Relaxed structures: Fm-3m Pt(111) on I222 Ag2BaSnSe4(010)

18 cells of Pt(111) on 2 of Ag2BaSnSe4(010), with [10-1] along [001]; the film is strained by +0.0% and −1.3% in the plane and +1.0% along its normal. The learned potential PET-MAD placed the film on the substrate, for up to three pairs of terminations. DFT then relaxed up to 6 Å on each side of the interface, with the rest of the substrate held and the rest of the film rigid, and the same atoms of each slab alone.

The interface (Ag24Ba12Pt108Se48Sn12), relaxed in r2SCAN+rVV10:
204
Lattice="0 8.3494 0 -14.2779 0 0 0 0 48" pbc="T T F"
Se -8.528 1.61 6.713
Se -1.389 1.61 6.713
Se -12.883 6.733 6.719
Se -5.744 6.733 6.719
Sn -14.273 0.002 8.079
Sn -7.134 0.002 8.079
Ag -10.54 1.453 8.254
Ag -3.401 1.453 8.254
Ag -10.865 6.893 8.252
Ag -3.726 6.893 8.252
Ba -7.138 4.172 8.365
Ba 0.001 4.172 8.365
Se -12.731 1.433 9.576
Se -5.592 1.433 9.576
Se -8.678 6.924 9.581
Se -1.539 6.924 9.581
Se -9.234 2.707 10.536
Se -2.095 2.707 10.536
Se -12.181 5.639 10.535
Se -5.042 5.639 10.535
Ba -10.708 0 11.991
Ba -3.57 0 11.991
Ag -7.139 2.683 11.991
Ag 0 2.683 11.991
Sn -10.708 4.175 11.991
Sn -3.57 4.175 11.991
Ag -7.139 5.667 11.991
Ag 0 5.667 11.991
Se -12.173 2.722 13.47
Se -5.034 2.722 13.47
Se -9.244 5.627 13.47
Se -2.105 5.627 13.47
Se -8.604 1.453 14.252
Se -1.465 1.453 14.252
Se -12.813 6.897 14.252
Se -5.674 6.897 14.252
Sn -7.139 0 15.73
Sn 0 0 15.73
Ag -10.708 1.492 15.73
Ag -3.57 1.492 15.73
Ba -7.139 4.175 15.73
Ba 0 4.175 15.73
Ag -10.708 6.858 15.73
Ag -3.57 6.858 15.73
Se -12.813 1.453 17.209
Se -5.674 1.453 17.209
Se -8.604 6.897 17.209
Se -1.465 6.897 17.209
Se -9.244 2.722 17.991
Se -2.105 2.722 17.991
Se -12.173 5.627 17.991
Se -5.034 5.627 17.991
Ba -10.708 0 19.47
Ba -3.57 0 19.47
Ag -7.139 2.683 19.47
Ag 0 2.683 19.47
Sn -10.708 4.175 19.47
Sn -3.57 4.175 19.47
Ag -7.139 5.667 19.47
Ag 0 5.667 19.47
Se -12.173 2.722 20.948
Se -5.034 2.722 20.948
Se -9.244 5.627 20.948
Se -2.105 5.627 20.948
Se -8.604 1.453 21.73
Se -1.465 1.453 21.73
Se -12.813 6.897 21.73
Se -5.674 6.897 21.73
Ag -10.725 1.549 23.153
Ag -3.557 1.468 23.211
Ba -7.17 4.187 23.233
Ag -3.535 6.763 23.152
Sn -7.149 8.346 23.211
Sn -0.019 8.334 23.18
Ba -14.241 4.186 23.253
Ag -10.784 6.843 23.325
Se -12.865 1.53 24.571
Se -5.69 1.504 24.613
Se -1.412 6.798 24.63
Se -8.6 6.899 24.667
Se -9.45 3.147 25.465
Se -4.914 5.218 25.496
Se -2.02 2.396 25.554
Se -12.14 5.806 25.831
Ba -10.731 0.396 26.64
Ba -3.68 8.002 26.586
Sn -3.589 3.663 27.113
Ag -0.918 1.08 27.501
Ag -7.897 2.888 27.473
Sn -10.742 4.295 27.476
Ag -6.407 5.287 27.612
Ag -13.631 6.974 27.554
Se -6.217 0.836 27.948
Se -13.027 2.632 27.886
Se -1.755 5.586 27.978
Se -8.76 6.783 28.112
Pt -5.097 2.763 28.945
Pt -9.821 2.633 29.606
Pt -12.168 1.221 29.715
Pt -2.683 1.242 29.686
Pt -2.685 3.925 29.741
Pt -12.231 4.039 29.792
Pt -9.832 5.358 29.758
Pt -2.693 6.881 29.831
Pt -4.978 8.248 29.837
Pt -9.794 8.255 29.828
Pt -0.323 2.599 29.902
Pt -7.396 4.034 29.945
Pt -0.227 5.439 29.921
Pt -12.138 6.849 29.89
Pt -0.273 8.199 29.852
Pt -7.451 1.305 29.959
Pt -4.952 5.354 29.958
Pt -7.241 6.792 29.97
Pt -10.578 1.233 32.048
Pt -3.454 2.641 32.019
Pt -1.089 1.248 32.145
Pt -5.789 1.272 32.143
Pt -8.235 2.629 32.146
Pt -10.572 4.046 32.075
Pt -3.437 8.186 32.08
Pt -12.945 2.634 32.175
Pt -5.794 3.98 32.166
Pt -1.081 4.009 32.172
Pt -12.966 5.41 32.152
Pt -8.189 5.408 32.192
Pt -3.409 5.404 32.194
Pt -10.562 6.803 32.171
Pt -5.798 6.798 32.201
Pt -1.048 6.821 32.201
Pt -12.951 8.226 32.155
Pt -8.179 8.201 32.211
Pt -13.739 1.246 34.436
Pt -8.987 1.247 34.419
Pt -4.202 1.252 34.374
Pt -11.344 2.634 34.393
Pt -6.598 2.629 34.435
Pt -1.84 2.636 34.432
Pt -13.732 4.028 34.445
Pt -8.985 4.022 34.423
Pt -4.21 4.006 34.426
Pt -11.357 5.407 34.423
Pt -13.721 6.817 34.442
Pt -8.977 6.8 34.444
Pt -4.208 6.826 34.441
Pt -11.346 8.216 34.427
Pt -1.843 8.209 34.42
Pt -6.583 5.414 34.461
Pt -1.834 5.418 34.451
Pt -6.588 8.208 34.46
Pt -12.158 1.247 36.7
Pt -7.399 1.247 36.7
Pt -2.639 1.247 36.7
Pt -9.778 2.639 36.7
Pt -5.019 2.639 36.7
Pt -0.26 2.639 36.7
Pt -12.158 4.03 36.7
Pt -7.399 4.03 36.7
Pt -2.639 4.03 36.7
Pt -9.778 5.422 36.7
Pt -5.019 5.422 36.7
Pt -0.26 5.422 36.7
Pt -12.158 6.813 36.7
Pt -7.399 6.813 36.7
Pt -2.639 6.813 36.7
Pt -9.778 8.205 36.7
Pt -5.019 8.205 36.7
Pt -0.26 8.205 36.7
Pt -10.569 1.246 38.971
Pt -5.809 1.246 38.971
Pt -1.05 1.246 38.971
Pt -12.948 2.638 38.971
Pt -8.189 2.638 38.971
Pt -3.43 2.638 38.971
Pt -10.569 4.029 38.971
Pt -5.809 4.029 38.971
Pt -1.05 4.029 38.971
Pt -12.948 5.421 38.971
Pt -8.189 5.421 38.971
Pt -3.43 5.421 38.971
Pt -10.569 6.812 38.971
Pt -5.809 6.812 38.971
Pt -1.05 6.812 38.971
Pt -12.948 8.204 38.971
Pt -8.189 8.204 38.971
Pt -3.43 8.204 38.971
Pt -13.741 1.249 41.281
Pt -8.982 1.249 41.281
Pt -4.223 1.249 41.281
Pt -11.362 2.64 41.281
Pt -6.603 2.64 41.281
Pt -1.843 2.64 41.281
Pt -13.741 4.032 41.281
Pt -8.982 4.032 41.281
Pt -4.223 4.032 41.281
Pt -11.362 5.423 41.281
Pt -6.603 5.423 41.281
Pt -1.843 5.423 41.281
Pt -13.741 6.815 41.281
Pt -8.982 6.815 41.281
Pt -4.223 6.815 41.281
Pt -11.362 8.206 41.281
Pt -6.603 8.206 41.281
Pt -1.843 8.206 41.281

The strained slab of Fm-3m Pt(111) alone (Pt108), relaxed in r2SCAN+rVV10:
108
Lattice="0 8.3494 0 -14.2779 0 0 0 0 25.6" pbc="T T F"
Pt -12.094 1.256 7.107
Pt -7.334 1.255 7.107
Pt -2.575 1.255 7.107
Pt -9.714 2.647 7.107
Pt -4.955 2.647 7.107
Pt -0.196 2.647 7.106
Pt -12.094 4.039 7.107
Pt -7.334 4.038 7.107
Pt -2.575 4.039 7.107
Pt -9.714 5.43 7.107
Pt -4.955 5.43 7.107
Pt -0.196 5.43 7.106
Pt -12.094 6.822 7.107
Pt -7.334 6.822 7.107
Pt -2.575 6.822 7.106
Pt -9.714 8.213 7.107
Pt -4.955 8.213 7.107
Pt -0.196 8.213 7.106
Pt -10.511 1.246 9.41
Pt -5.752 1.246 9.41
Pt -0.993 1.246 9.41
Pt -12.891 2.637 9.41
Pt -8.132 2.637 9.41
Pt -3.372 2.638 9.41
Pt -10.511 4.029 9.41
Pt -5.752 4.029 9.41
Pt -0.993 4.029 9.41
Pt -12.891 5.421 9.41
Pt -8.132 5.42 9.41
Pt -3.372 5.421 9.41
Pt -10.511 6.812 9.41
Pt -5.752 6.812 9.41
Pt -0.993 6.812 9.409
Pt -12.891 8.204 9.41
Pt -8.132 8.204 9.41
Pt -3.372 8.204 9.41
Pt -13.69 1.239 11.67
Pt -8.931 1.239 11.671
Pt -4.172 1.239 11.671
Pt -11.311 2.631 11.67
Pt -6.551 2.631 11.671
Pt -1.792 2.631 11.67
Pt -13.69 4.022 11.67
Pt -8.931 4.022 11.67
Pt -4.172 4.022 11.67
Pt -11.311 5.414 11.67
Pt -6.551 5.414 11.67
Pt -1.792 5.414 11.67
Pt -13.69 6.806 11.67
Pt -8.931 6.806 11.671
Pt -4.172 6.806 11.67
Pt -11.311 8.197 11.67
Pt -6.551 8.197 11.67
Pt -1.792 8.197 11.67
Pt -12.123 1.235 13.936
Pt -7.364 1.235 13.936
Pt -2.604 1.235 13.936
Pt -9.743 2.627 13.936
Pt -4.984 2.627 13.936
Pt -0.225 2.627 13.936
Pt -12.123 4.018 13.936
Pt -7.364 4.018 13.936
Pt -2.604 4.018 13.936
Pt -9.743 5.41 13.936
Pt -4.984 5.41 13.936
Pt -0.225 5.41 13.936
Pt -12.123 6.801 13.936
Pt -7.364 6.801 13.936
Pt -2.604 6.801 13.936
Pt -9.743 8.193 13.936
Pt -4.984 8.193 13.936
Pt -0.225 8.193 13.936
Pt -10.534 1.234 16.207
Pt -5.774 1.234 16.207
Pt -1.015 1.234 16.207
Pt -12.914 2.626 16.207
Pt -8.154 2.626 16.207
Pt -3.395 2.626 16.207
Pt -10.534 4.017 16.207
Pt -5.774 4.017 16.207
Pt -1.015 4.017 16.207
Pt -12.914 5.409 16.207
Pt -8.154 5.409 16.207
Pt -3.395 5.409 16.207
Pt -10.534 6.8 16.207
Pt -5.774 6.8 16.207
Pt -1.015 6.8 16.207
Pt -12.914 8.192 16.207
Pt -8.154 8.192 16.207
Pt -3.395 8.192 16.207
Pt -13.707 1.237 18.517
Pt -8.947 1.237 18.517
Pt -4.188 1.237 18.517
Pt -11.327 2.628 18.517
Pt -6.568 2.628 18.517
Pt -1.808 2.628 18.517
Pt -13.707 4.02 18.517
Pt -8.947 4.02 18.517
Pt -4.188 4.02 18.517
Pt -11.327 5.411 18.517
Pt -6.568 5.411 18.517
Pt -1.808 5.411 18.517
Pt -13.707 6.803 18.517
Pt -8.947 6.803 18.517
Pt -4.188 6.803 18.517
Pt -11.327 8.194 18.517
Pt -6.568 8.194 18.517
Pt -1.808 8.194 18.517
